Relaxed structures: P-4m2 InGaSb2(100) [zincblende (110)] on Fm-3m PbTe(110)

1 cell of InGaSb2(100) on 1 of PbTe(110), with [010] along [1-10]; the film is strained by +3.5% and +1.9% in the plane and −1.4% along its normal. The learned potential PET-MAD placed the film on the substrate, for up to three pairs of terminations. DFT then relaxed up to 6 Å on each side of the interface, with the rest of the substrate held and the rest of the film rigid, and the same atoms of each slab alone.

The interface (5 Ga, 5 In, 10 Pb, 10 Sb and 10 Te atoms), relaxed in r2SCAN+rVV10:
40
Lattice="4.6017 0 0 0 6.5078 0 0 0 56" pbc="T T F"
Te 2.298 6.439 6.537
Pb 2.299 3.416 6.714
Pb 0 6.506 8.644
Te 4.599 3.228 8.767
Te 2.301 0 11.178
Pb 2.301 3.254 11.178
Pb 0 0 13.479
Te 0 3.254 13.479
Te 2.301 0 15.78
Pb 2.301 3.254 15.78
Pb 0 0 18.08
Te 0 3.254 18.08
Te 2.301 0 20.381
Pb 2.301 3.254 20.381
Pb 0 0 22.682
Te 0 3.254 22.682
Te 2.301 6.493 24.965
Pb 2.302 3.312 25.052
Pb 0.006 0.052 27.155
Te 0 3.171 27.321
Sb 2.299 5.813 29.477
Ga 4.6 4.323 29.797
In 2.293 0.985 31.725
Sb 4.594 2.65 31.851
Ga 4.593 4.264 33.992
Sb 2.292 5.742 33.959
In 2.289 1.006 36.17
Sb 4.591 2.698 36.168
Ga 4.59 4.25 38.36
Sb 2.291 5.729 38.361
In 2.289 1.006 40.553
Sb 4.591 2.698 40.551
Ga 4.59 4.25 42.743
Sb 2.291 5.729 42.744
In 2.289 1.006 44.936
Sb 4.591 2.698 44.934
Sb 2.294 5.678 47.124
Ga 4.594 4.215 47.166
In 2.283 1.456 48.741
Sb 4.586 2.883 49.48

The strained slab of P-4m2 InGaSb2(100) [zincblende (110)] alone (5 Ga, 5 In and 10 Sb atoms), relaxed in r2SCAN+rVV10:
20
Lattice="4.6017 0 0 0 6.5078 0 0 0 33.6" pbc="T T F"
Sb 2.294 5.881 6.716
Ga 4.593 4.715 7.557
In 2.294 0.986 9.07
Sb 4.594 2.678 9.242
Ga 4.59 4.278 11.401
Sb 2.291 5.769 11.351
In 2.283 1.016 13.573
Sb 4.585 2.708 13.572
Ga 4.584 4.26 15.764
Sb 2.284 5.74 15.765
In 2.283 1.016 17.956
Sb 4.585 2.708 17.955
Ga 4.584 4.26 20.147
Sb 2.284 5.74 20.148
In 2.283 1.016 22.339
Sb 4.585 2.708 22.338
Sb 2.288 5.689 24.528
Ga 4.588 4.225 24.57
In 2.277 1.466 26.145
Sb 4.58 2.893 26.884

The interface (5 Ga, 5 In, 10 Pb, 10 Sb and 10 Te atoms), relaxed in r2SCAN+rVV10:
40
Lattice="4.6017 0 0 0 6.5078 0 0 0 57.6" pbc="T T F"
Te 2.298 6.439 7.227
Pb 2.299 3.416 7.404
Pb 0 6.506 9.335
Te 4.599 3.228 9.457
Te 2.301 0 11.869
Pb 2.301 3.254 11.869
Pb 0 0 14.169
Te 0 3.254 14.169
Te 2.301 0 16.47
Pb 2.301 3.254 16.47
Pb 0 0 18.771
Te 0 3.254 18.771
Te 2.301 0 21.072
Pb 2.301 3.254 21.072
Pb 0 0 23.373
Te 0 3.254 23.373
Te 2.3 0.002 25.696
Pb 2.301 3.322 25.713
Pb 0.002 0.082 27.914
Te 4.601 3.181 27.917
Sb 2.295 5.931 30.356
In 4.596 4.225 30.616
Ga 2.292 0.825 32.601
Sb 4.593 2.287 32.628
In 4.592 4.12 34.792
Sb 2.291 5.808 34.806
Ga 2.289 0.861 36.989
Sb 4.592 2.341 36.99
In 4.59 4.125 39.182
Sb 2.291 5.817 39.18
Ga 2.289 0.861 41.372
Sb 4.592 2.341 41.373
In 4.59 4.125 43.565
Sb 2.291 5.817 43.563
Ga 2.289 0.861 45.755
Sb 4.592 2.341 45.756
Sb 2.296 5.751 47.894
In 4.596 4.059 48.039
Ga 2.289 1.289 49.566
Sb 4.594 2.454 50.4

The strained slab of P-4m2 InGaSb2(100) [zincblende (110)] alone (5 Ga, 5 In and 10 Sb atoms), relaxed in r2SCAN+rVV10:
20
Lattice="4.6017 0 0 0 6.5078 0 0 0 33.6" pbc="T T F"
Sb 2.283 6.025 6.726
In 4.584 4.577 7.441
Ga 2.285 0.824 9.048
Sb 4.586 2.306 9.062
In 4.585 4.125 11.267
Sb 2.284 5.827 11.278
Ga 2.281 0.865 13.464
Sb 4.583 2.345 13.465
In 4.582 4.129 15.657
Sb 2.282 5.821 15.655
Ga 2.281 0.865 17.847
Sb 4.583 2.345 17.848
In 4.582 4.129 20.04
Sb 2.282 5.821 20.038
Ga 2.281 0.865 22.23
Sb 4.583 2.345 22.231
Sb 2.287 5.755 24.369
In 4.588 4.063 24.513
Ga 2.281 1.294 26.041
Sb 4.585 2.458 26.875
